Relaxed structures from a DFT study of these cases:
- the reaction butanal → C4H7O* + H* (by C-H scission) on bare Ru(0001)
- butanal adsorbed on bare Ru(0001)

They can include metastable forms and reference structures, such as a clean host or a free molecule. Learned potentials proposed many of the starting structures, and made any amorphous part.

A slab (C4H8ORu64), relaxed in r2SCAN+rVV10 with the first 32 atoms held:
77
Lattice="10.788 0 0 -5.394 9.3427 0 0 0 27.5" pbc="T T F"
Ru 0 1.557 6
Ru 2.697 1.557 6
Ru 5.394 1.557 6
Ru 8.091 1.557 6
Ru -1.348 3.893 6
Ru 1.348 3.893 6
Ru 4.045 3.893 6
Ru 6.743 3.893 6
Ru -2.697 6.228 6
Ru 0 6.228 6
Ru 2.697 6.228 6
Ru 5.394 6.228 6
Ru -4.045 8.564 6
Ru -1.348 8.564 6
Ru 1.348 8.564 6
Ru 4.045 8.564 6
Ru 1.348 0.779 8.126
Ru 4.045 0.779 8.126
Ru 6.743 0.779 8.126
Ru 9.44 0.779 8.126
Ru 0 3.114 8.126
Ru 2.697 3.114 8.126
Ru 5.394 3.114 8.126
Ru 8.091 3.114 8.126
Ru -1.348 5.45 8.126
Ru 1.348 5.45 8.126
Ru 4.045 5.45 8.126
Ru 6.743 5.45 8.126
Ru -2.697 7.786 8.126
Ru 0 7.786 8.126
Ru 2.697 7.786 8.126
Ru 5.394 7.786 8.126
Ru 0 1.551 10.241
Ru -4.041 8.563 10.227
Ru 1.346 8.568 10.247
Ru 2.686 1.552 10.277
Ru 5.392 1.556 10.253
Ru 8.085 1.556 10.252
Ru -1.352 3.902 10.251
Ru 1.346 3.901 10.254
Ru 4.052 3.899 10.254
Ru 6.743 3.892 10.256
Ru -2.694 6.231 10.257
Ru 0.001 6.228 10.251
Ru 2.694 6.228 10.251
Ru 5.393 6.228 10.264
Ru -1.358 8.571 10.252
Ru 4.04 8.572 10.254
Ru 4.059 0.76 12.3
Ru 6.736 0.783 12.301
Ru 9.43 0.758 12.332
Ru 0.001 3.135 12.348
Ru 2.728 3.137 12.307
Ru 5.417 3.115 12.299
Ru 8.062 3.131 12.296
Ru 6.751 5.436 12.304
Ru -1.356 5.472 12.302
Ru 1.348 5.486 12.296
Ru 4.056 5.47 12.295
Ru 5.388 7.75 12.285
Ru -2.693 7.786 12.299
Ru -0.005 7.792 12.303
Ru 2.674 7.77 12.297
Ru 1.339 0.831 12.399
O -0.189 0.713 14.099
C 0.543 1.845 14.134
H -0.149 2.832 14.141
H 3.036 3.085 14.345
H 1.81 4.097 15.142
C 1.469 1.973 15.327
C 2.388 3.175 15.257
H 2.048 1.046 15.4
H 0.85 2.035 16.232
H 4.007 4.142 16.313
C 3.351 3.278 16.427
H 3.975 2.385 16.496
H 2.806 3.387 17.368

A slab (C4H8ORu64), relaxed in r2SCAN+rVV10 with the first 32 atoms held:
77
Lattice="10.788 0 0 -5.394 9.3427 0 0 0 27.5" pbc="T T F"
Ru 0 1.557 6
Ru 2.697 1.557 6
Ru 5.394 1.557 6
Ru 8.091 1.557 6
Ru -1.348 3.893 6
Ru 1.348 3.893 6
Ru 4.045 3.893 6
Ru 6.743 3.893 6
Ru -2.697 6.228 6
Ru 0 6.228 6
Ru 2.697 6.228 6
Ru 5.394 6.228 6
Ru -4.045 8.564 6
Ru -1.348 8.564 6
Ru 1.348 8.564 6
Ru 4.045 8.564 6
Ru 1.348 0.779 8.126
Ru 4.045 0.779 8.126
Ru 6.743 0.779 8.126
Ru 9.44 0.779 8.126
Ru 0 3.114 8.126
Ru 2.697 3.114 8.126
Ru 5.394 3.114 8.126
Ru 8.091 3.114 8.126
Ru -1.348 5.45 8.126
Ru 1.348 5.45 8.126
Ru 4.045 5.45 8.126
Ru 6.743 5.45 8.126
Ru -2.697 7.786 8.126
Ru 0 7.786 8.126
Ru 2.697 7.786 8.126
Ru 5.394 7.786 8.126
Ru 1.345 3.887 10.228
Ru 4.043 3.895 10.249
Ru 0 6.228 10.234
Ru 2.697 6.231 10.235
Ru -0.007 1.55 10.257
Ru 2.695 1.557 10.252
Ru 5.393 1.559 10.254
Ru 8.086 1.561 10.258
Ru -1.356 3.901 10.26
Ru 6.741 3.898 10.254
Ru -2.698 6.22 10.265
Ru 5.393 6.232 10.258
Ru -4.056 8.567 10.26
Ru -1.347 8.574 10.256
Ru 1.34 8.575 10.257
Ru 4.047 8.572 10.264
Ru 1.341 0.793 12.304
Ru 4.036 0.799 12.303
Ru 6.732 0.796 12.302
Ru 9.432 0.795 12.309
Ru -0.003 3.085 12.29
Ru 2.696 3.106 12.291
Ru 5.391 3.117 12.305
Ru 8.088 3.126 12.306
Ru 1.368 5.436 12.31
Ru 4.056 5.446 12.304
Ru 6.729 5.45 12.308
Ru -2.744 7.812 12.29
Ru -0.037 7.79 12.331
Ru 2.708 7.807 12.304
Ru 5.389 7.791 12.307
Ru -1.341 5.487 12.365
O -0.433 6.565 14.013
C 0.78 5.902 14.293
H 2.077 7.649 14.417
H 3.472 5.501 14.611
H 0.567 4.975 14.841
C 1.781 6.763 15.038
H 4.381 7.702 15.389
C 3.029 6.02 15.486
H 1.284 7.222 15.906
C 4.07 6.935 16.106
H 2.75 5.217 16.178
H 4.959 6.378 16.404
H 3.674 7.444 16.988

A slab (C4H8ORu64), relaxed in r2SCAN+rVV10 with the first 32 atoms held:
77
Lattice="10.788 0 0 -5.394 9.3427 0 0 0 27.5" pbc="T T F"
Ru 0 1.557 6
Ru 2.697 1.557 6
Ru 5.394 1.557 6
Ru 8.091 1.557 6
Ru -1.348 3.893 6
Ru 1.348 3.893 6
Ru 4.045 3.893 6
Ru 6.743 3.893 6
Ru -2.697 6.228 6
Ru 0 6.228 6
Ru 2.697 6.228 6
Ru 5.394 6.228 6
Ru -4.045 8.564 6
Ru -1.348 8.564 6
Ru 1.348 8.564 6
Ru 4.045 8.564 6
Ru 1.348 0.779 8.126
Ru 4.045 0.779 8.126
Ru 6.743 0.779 8.126
Ru 9.44 0.779 8.126
Ru 0 3.114 8.126
Ru 2.697 3.114 8.126
Ru 5.394 3.114 8.126
Ru 8.091 3.114 8.126
Ru -1.348 5.45 8.126
Ru 1.348 5.45 8.126
Ru 4.045 5.45 8.126
Ru 6.743 5.45 8.126
Ru -2.697 7.786 8.126
Ru 0 7.786 8.126
Ru 2.697 7.786 8.126
Ru 5.394 7.786 8.126
Ru -0.002 1.559 10.25
Ru 5.392 1.558 10.247
Ru -2.697 6.231 10.248
Ru 2.694 6.23 10.249
Ru 2.697 1.558 10.255
Ru 8.088 1.56 10.257
Ru -1.351 3.894 10.256
Ru 1.347 3.897 10.255
Ru 4.046 3.896 10.252
Ru 6.739 3.895 10.252
Ru -0.002 6.232 10.256
Ru 5.392 6.229 10.253
Ru -4.047 8.564 10.256
Ru -1.349 8.565 10.256
Ru 1.343 8.563 10.259
Ru 4.043 8.564 10.258
Ru 1.348 0.782 12.303
Ru 4.025 0.804 12.293
Ru 6.756 0.806 12.296
Ru 9.435 0.782 12.302
Ru -0.002 3.117 12.303
Ru 2.698 3.12 12.304
Ru 5.39 3.11 12.304
Ru 8.087 3.113 12.3
Ru -1.357 5.426 12.3
Ru 1.358 5.427 12.296
Ru 4.037 5.453 12.305
Ru 6.737 5.453 12.307
Ru -2.727 7.797 12.299
Ru 2.724 7.79 12.295
Ru 5.393 7.786 12.303
Ru 0.001 7.794 12.367
O 0.245 7.902 14.479
H -1.464 5.396 14.712
H -2.36 7.708 14.709
H 6.826 5.727 14.968
C -0.402 7.764 15.515
C -1.906 5.801 15.641
C -1.814 7.337 15.596
H 7.388 4.24 15.738
C 7.448 5.329 15.781
H -1.286 5.41 16.455
H -2.28 7.76 16.491
H 0.141 7.936 16.458
H 7.008 5.667 16.723

A slab (C4H8ORu64), relaxed in r2SCAN+rVV10 with the first 32 atoms held:
77
Lattice="10.788 0 0 -5.394 9.3427 0 0 0 27.5" pbc="T T F"
Ru 0 1.557 6
Ru 2.697 1.557 6
Ru 5.394 1.557 6
Ru 8.091 1.557 6
Ru -1.348 3.893 6
Ru 1.348 3.893 6
Ru 4.045 3.893 6
Ru 6.743 3.893 6
Ru -2.697 6.228 6
Ru 0 6.228 6
Ru 2.697 6.228 6
Ru 5.394 6.228 6
Ru -4.045 8.564 6
Ru -1.348 8.564 6
Ru 1.348 8.564 6
Ru 4.045 8.564 6
Ru 1.348 0.779 8.126
Ru 4.045 0.779 8.126
Ru 6.743 0.779 8.126
Ru 9.44 0.779 8.126
Ru 0 3.114 8.126
Ru 2.697 3.114 8.126
Ru 5.394 3.114 8.126
Ru 8.091 3.114 8.126
Ru -1.348 5.45 8.126
Ru 1.348 5.45 8.126
Ru 4.045 5.45 8.126
Ru 6.743 5.45 8.126
Ru -2.697 7.786 8.126
Ru 0 7.786 8.126
Ru 2.697 7.786 8.126
Ru 5.394 7.786 8.126
Ru 1.346 3.893 10.25
Ru 6.741 3.894 10.249
Ru -1.35 8.567 10.248
Ru 4.045 8.567 10.247
Ru 0.001 1.559 10.256
Ru 2.693 1.557 10.262
Ru 5.392 1.558 10.255
Ru 8.091 1.556 10.258
Ru -1.348 3.893 10.257
Ru 4.044 3.896 10.254
Ru -2.699 6.231 10.256
Ru 0 6.231 10.253
Ru 2.694 6.231 10.251
Ru 5.39 6.231 10.257
Ru -4.046 8.568 10.253
Ru 1.347 8.564 10.252
Ru 4.068 0.774 12.297
Ru 6.739 0.775 12.304
Ru 9.406 0.789 12.296
Ru -0.022 3.138 12.297
Ru 2.702 3.142 12.301
Ru 5.396 3.116 12.302
Ru 8.092 3.114 12.302
Ru -1.349 5.454 12.305
Ru 1.345 5.452 12.304
Ru 4.039 5.461 12.301
Ru 6.739 5.457 12.302
Ru -2.69 7.761 12.294
Ru -0.006 7.791 12.306
Ru 2.697 7.788 12.305
Ru 5.385 7.756 12.295
Ru 1.351 0.785 12.365
O 1.09 0.653 14.474
H 3.692 0.871 14.734
H 2.768 3.165 14.679
H 5.267 2.871 14.992
C 1.726 0.797 15.516
C 3.13 1.248 15.608
C 3.199 2.785 15.625
H 4.666 4.371 15.701
C 4.623 3.283 15.78
H 2.558 3.184 16.417
H 1.178 0.609 16.453
H 3.589 0.848 16.518
H 5.046 2.983 16.741

A slab (C4H8ORu64), relaxed in r2SCAN+rVV10 with the first 32 atoms held:
77
Lattice="10.788 0 0 -5.394 9.3427 0 0 0 27.5" pbc="T T F"
Ru 0 1.557 6
Ru 2.697 1.557 6
Ru 5.394 1.557 6
Ru 8.091 1.557 6
Ru -1.348 3.893 6
Ru 1.348 3.893 6
Ru 4.045 3.893 6
Ru 6.743 3.893 6
Ru -2.697 6.228 6
Ru 0 6.228 6
Ru 2.697 6.228 6
Ru 5.394 6.228 6
Ru -4.045 8.564 6
Ru -1.348 8.564 6
Ru 1.348 8.564 6
Ru 4.045 8.564 6
Ru 1.348 0.779 8.126
Ru 4.045 0.779 8.126
Ru 6.743 0.779 8.126
Ru 9.44 0.779 8.126
Ru 0 3.114 8.126
Ru 2.697 3.114 8.126
Ru 5.394 3.114 8.126
Ru 8.091 3.114 8.126
Ru -1.348 5.45 8.126
Ru 1.348 5.45 8.126
Ru 4.045 5.45 8.126
Ru 6.743 5.45 8.126
Ru -2.697 7.786 8.126
Ru 0 7.786 8.126
Ru 2.697 7.786 8.126
Ru 5.394 7.786 8.126
Ru 0 1.559 10.248
Ru 2.693 1.559 10.246
Ru 1.351 3.893 10.246
Ru -4.049 8.55 10.223
Ru 1.344 8.57 10.245
Ru 5.399 1.561 10.254
Ru 8.089 1.557 10.263
Ru -1.36 3.898 10.256
Ru 4.045 3.894 10.256
Ru 6.738 3.891 10.26
Ru -2.693 6.226 10.256
Ru -0.005 6.231 10.258
Ru 2.699 6.228 10.255
Ru 5.384 6.225 10.256
Ru -1.352 8.562 10.257
Ru 4.049 8.565 10.251
Ru 1.335 0.77 12.32
Ru 4.054 0.775 12.318
Ru 6.757 0.778 12.307
Ru 9.411 0.771 12.297
Ru 0.043 3.133 12.336
Ru 2.626 3.136 12.343
Ru 5.419 3.132 12.295
Ru 8.072 3.114 12.302
Ru -1.362 5.47 12.304
Ru 1.347 5.503 12.293
Ru 4.05 5.463 12.305
Ru 6.739 5.457 12.303
Ru -2.704 7.757 12.294
Ru 0.005 7.78 12.298
Ru 2.692 7.802 12.305
Ru 5.385 7.771 12.297
O 1.322 2.86 14.045
H 3.903 0.333 14.189
C 1.244 1.481 14.336
H 3.959 2.124 14.625
H 0.235 1.258 14.708
C 3.724 1.119 14.993
C 2.258 1.021 15.367
H -3.382 9.327 15.622
H 5.726 0.802 15.75
C 4.693 0.736 16.099
H 2.1 1.622 16.275
H -0.88 9.058 16.442
H 4.578 1.41 16.951

A slab (C4H8ORu64), relaxed in r2SCAN+rVV10 with the first 32 atoms held:
77
Lattice="10.788 0 0 -5.394 9.3427 0 0 0 27.5" pbc="T T F"
Ru 0 1.557 6
Ru 2.697 1.557 6
Ru 5.394 1.557 6
Ru 8.091 1.557 6
Ru -1.348 3.893 6
Ru 1.348 3.893 6
Ru 4.045 3.893 6
Ru 6.743 3.893 6
Ru -2.697 6.228 6
Ru 0 6.228 6
Ru 2.697 6.228 6
Ru 5.394 6.228 6
Ru -4.045 8.564 6
Ru -1.348 8.564 6
Ru 1.348 8.564 6
Ru 4.045 8.564 6
Ru 1.348 0.779 8.126
Ru 4.045 0.779 8.126
Ru 6.743 0.779 8.126
Ru 9.44 0.779 8.126
Ru 0 3.114 8.126
Ru 2.697 3.114 8.126
Ru 5.394 3.114 8.126
Ru 8.091 3.114 8.126
Ru -1.348 5.45 8.126
Ru 1.348 5.45 8.126
Ru 4.045 5.45 8.126
Ru 6.743 5.45 8.126
Ru -2.697 7.786 8.126
Ru 0 7.786 8.126
Ru 2.697 7.786 8.126
Ru 5.394 7.786 8.126
Ru -0.009 1.566 10.243
Ru 2.702 1.556 10.249
Ru -1.35 3.901 10.228
Ru -0.003 6.224 10.249
Ru -4.043 8.559 10.246
Ru -1.35 8.567 10.248
Ru 1.347 8.564 10.249
Ru 5.392 1.558 10.254
Ru 8.092 1.552 10.257
Ru 1.338 3.89 10.262
Ru 4.045 3.897 10.257
Ru 6.74 3.896 10.262
Ru -2.696 6.234 10.26
Ru 2.693 6.232 10.259
Ru 5.391 6.232 10.256
Ru 4.04 8.567 10.257
Ru 1.371 0.78 12.346
Ru 4.073 0.775 12.299
Ru 6.72 0.773 12.3
Ru 9.424 0.787 12.342
Ru 2.731 3.132 12.29
Ru 5.392 3.117 12.301
Ru 8.057 3.137 12.283
Ru -1.356 5.464 12.296
Ru 1.351 5.462 12.305
Ru 4.047 5.463 12.304
Ru 6.737 5.467 12.305
Ru -2.687 7.772 12.3
Ru -0.004 7.787 12.305
Ru 2.692 7.789 12.301
Ru 5.392 7.756 12.297
Ru 0.019 3.077 12.386
H 1.071 0.779 14.127
O -0.745 1.88 14.096
C 0.605 1.899 14.125
H 0.943 4.624 14.718
H 2.334 2.585 15.148
C 1.249 2.586 15.314
C 0.755 3.996 15.606
H -0.33 3.988 15.743
H 1.067 1.952 16.193
H 2.535 4.646 16.652
C 1.455 4.604 16.811
H 1.104 5.621 16.993
H 1.27 4.018 17.714

A slab (C4H8ORu64), relaxed in r2SCAN+rVV10 with the first 32 atoms held:
77
Lattice="10.788 0 0 -5.394 9.3427 0 0 0 27.5" pbc="T T F"
Ru 0 1.557 6
Ru 2.697 1.557 6
Ru 5.394 1.557 6
Ru 8.091 1.557 6
Ru -1.348 3.893 6
Ru 1.348 3.893 6
Ru 4.045 3.893 6
Ru 6.743 3.893 6
Ru -2.697 6.228 6
Ru 0 6.228 6
Ru 2.697 6.228 6
Ru 5.394 6.228 6
Ru -4.045 8.564 6
Ru -1.348 8.564 6
Ru 1.348 8.564 6
Ru 4.045 8.564 6
Ru 1.348 0.779 8.126
Ru 4.045 0.779 8.126
Ru 6.743 0.779 8.126
Ru 9.44 0.779 8.126
Ru 0 3.114 8.126
Ru 2.697 3.114 8.126
Ru 5.394 3.114 8.126
Ru 8.091 3.114 8.126
Ru -1.348 5.45 8.126
Ru 1.348 5.45 8.126
Ru 4.045 5.45 8.126
Ru 6.743 5.45 8.126
Ru -2.697 7.786 8.126
Ru 0 7.786 8.126
Ru 2.697 7.786 8.126
Ru 5.394 7.786 8.126
Ru -0.008 1.57 10.239
Ru 2.708 1.573 10.229
Ru 1.349 3.886 10.249
Ru 2.698 6.229 10.248
Ru -4.05 8.561 10.233
Ru 1.349 8.572 10.243
Ru 4.046 8.566 10.24
Ru 5.4 1.555 10.264
Ru 8.091 1.559 10.27
Ru -1.346 3.889 10.25
Ru 4.044 3.9 10.251
Ru 6.743 3.895 10.26
Ru -2.697 6.232 10.273
Ru -0.006 6.233 10.255
Ru 5.397 6.223 10.257
Ru -1.356 8.56 10.258
Ru 9.454 0.729 12.343
Ru 1.403 0.784 12.336
Ru 4.074 0.807 12.304
Ru 6.744 0.78 12.3
Ru 0 3.143 12.295
Ru 2.699 3.15 12.291
Ru 5.397 3.126 12.298
Ru 8.081 3.13 12.302
Ru -1.338 5.427 12.327
Ru 1.35 5.437 12.299
Ru 4.037 5.437 12.295
Ru 6.734 5.42 12.303
Ru 0.022 7.783 12.317
Ru 2.65 7.765 12.284
Ru 5.329 7.804 12.316
Ru -2.732 7.791 12.357
H -1.342 7.002 13.366
O 4.925 9.022 14.1
H -3.412 8.145 14.318
C -3.446 9.268 14.288
C 0.616 0.43 14.378
H 3.994 0.704 14.437
H 0.421 1.328 14.966
C 3.066 0.592 15.053
H 2.775 1.618 15.301
H -1.578 8.146 16.011
C -1.928 9.142 16.292
H 4.269 0.3 16.834
H -2.782 9.026 16.962
